Relaxed structures: InAs0.8125Sb0.1875/AlAs0.375Sb0.625 on In0.75Al0.25As(001)

Each layer is strained to the substrate's lattice, and an alloy is one quasirandom cell.

Bulk InAs0.8125Sb0.1875, strained in its (001) plane (InAs0.8125Sb0.1875), relaxed in r2SCAN+rVV10:
{"group": "Pmm2", "cell": {"a": 8.458, "b": 8.458, "c": 12.743}, "sites": [["As", "1a", 0, 0, 0.4378], ["As", "1c", 0.5, 0, 0.4378], ["As", "1c", 0.5, 0, 0.9371], ["As", "1d", 0.5, 0.5, 0.4374], ["As", "1d", 0.5, 0.5, 0.937], ["As", "4i", 0.2558, 0.2485, 0.6853], ["As", "4i", 0.2575, 0.2471, 0.1896], ["In", "2e", 0.2519, 0, 0.3152], ["In", "2e", 0.2615, 0, 0.8079], ["In", "2f", 0.2598, 0.5, 0.8066], ["In", "2f", 0.2619, 0.5, 0.3078], ["In", "2g", 0, 0.2402, 0.5684], ["In", "2g", 0, 0.2499, 0.0763], ["In", "2h", 0.5, 0.2485, 0.0595], ["In", "2h", 0.5, 0.2499, 0.5585], ["Sb", "1a", 0, 0, 0.9378], ["Sb", "1b", 0, 0.5, 0.4371], ["Sb", "1b", 0, 0.5, 0.9381]]}

A superlattice of the two layers (24 Al, 31 As, 24 In and 17 Sb atoms), relaxed in r2SCAN:
96
Lattice="8.4584 0 0 0 8.4584 0 0 0 37.0064" pbc="T T T"
In 4.199 0.012 0.736
In 4.199 4.217 0.736
In 0.031 0.102 0.769
In 0.031 4.127 0.769
As 2.119 0.045 2.349
As 6.34 0.044 2.288
As 2.119 4.184 2.349
As 6.34 4.185 2.288
In 2.04 6.344 3.837
In 6.418 6.344 3.796
In 6.311 2.115 3.934
In 2.148 2.115 3.975
As 8.448 2.115 5.479
Sb 4.24 6.344 5.513
As 8.447 6.344 5.461
As 4.24 2.115 5.572
In 8.456 4.232 7.041
In 8.456 8.456 7.041
In 4.232 0.069 7.216
In 4.232 4.16 7.216
As 2.054 0.009 8.696
As 6.405 0.009 8.694
As 2.054 4.22 8.696
As 6.405 4.22 8.694
In 2.02 2.115 10.277
In 6.442 2.115 10.264
In 2.032 6.344 10.266
In 6.429 6.344 10.253
As 8.451 2.115 11.928
As 8.451 6.344 11.929
Sb 4.24 2.115 11.95
Sb 4.239 6.344 11.955
In 8.444 0.011 13.499
In 8.444 4.218 13.499
In 4.251 0.001 13.736
In 4.251 4.228 13.736
As 2.044 0.018 15.144
As 2.044 4.212 15.144
As 6.425 0.017 15.217
As 6.425 4.213 15.217
In 2.063 2.115 16.732
In 2.009 6.344 16.664
In 6.395 2.115 16.831
In 6.47 6.344 16.766
As 4.179 2.115 18.315
As 0.052 2.115 18.431
As 0.064 6.344 18.431
Sb 4.192 6.344 18.361
Al 0.12 0.002 19.766
Al 4.114 0.13 19.778
Al 4.114 4.099 19.778
Al 0.12 4.228 19.766
Sb 6.34 0.036 21.224
Sb 6.34 4.193 21.224
As 2.121 0.035 21.255
As 2.121 4.194 21.254
Al 2.198 6.344 22.586
Al 2.107 2.115 22.683
Al 6.231 6.344 22.738
Al 6.356 2.115 22.84
As 0.036 2.115 24.133
As 4.196 2.115 24.106
As 4.178 6.344 24.109
Sb 0.023 6.344 24.152
Al 4.209 0.006 25.477
Al 4.209 4.223 25.477
Al 0.011 0.127 25.606
Al 0.011 4.102 25.606
Sb 2.153 0.042 27.132
Sb 6.299 0.04 27.134
Sb 2.153 4.187 27.132
Sb 6.299 4.189 27.134
Al 2.118 6.344 28.641
Al 6.342 6.344 28.687
Al 2.232 2.115 28.765
Al 6.211 2.115 28.805
Sb 0.023 2.115 30.253
As 4.19 2.115 30.265
Sb 0.034 6.344 30.259
Sb 4.2 6.344 30.253
Al 4.129 0.111 31.733
Al 4.129 4.118 31.733
Al 0.119 0.005 31.851
Al 0.119 4.224 31.851
As 2.168 0.033 33.264
Sb 6.311 0.033 33.255
As 2.168 4.196 33.264
Sb 6.311 4.196 33.255
Al 2.236 6.344 34.6
Al 2.14 2.115 34.698
Al 6.193 6.344 34.776
Al 6.337 2.115 34.874
As 0.05 2.115 36.092
As 4.192 2.115 36.14
Sb 0.031 6.344 36.102
As 4.166 6.344 36.157
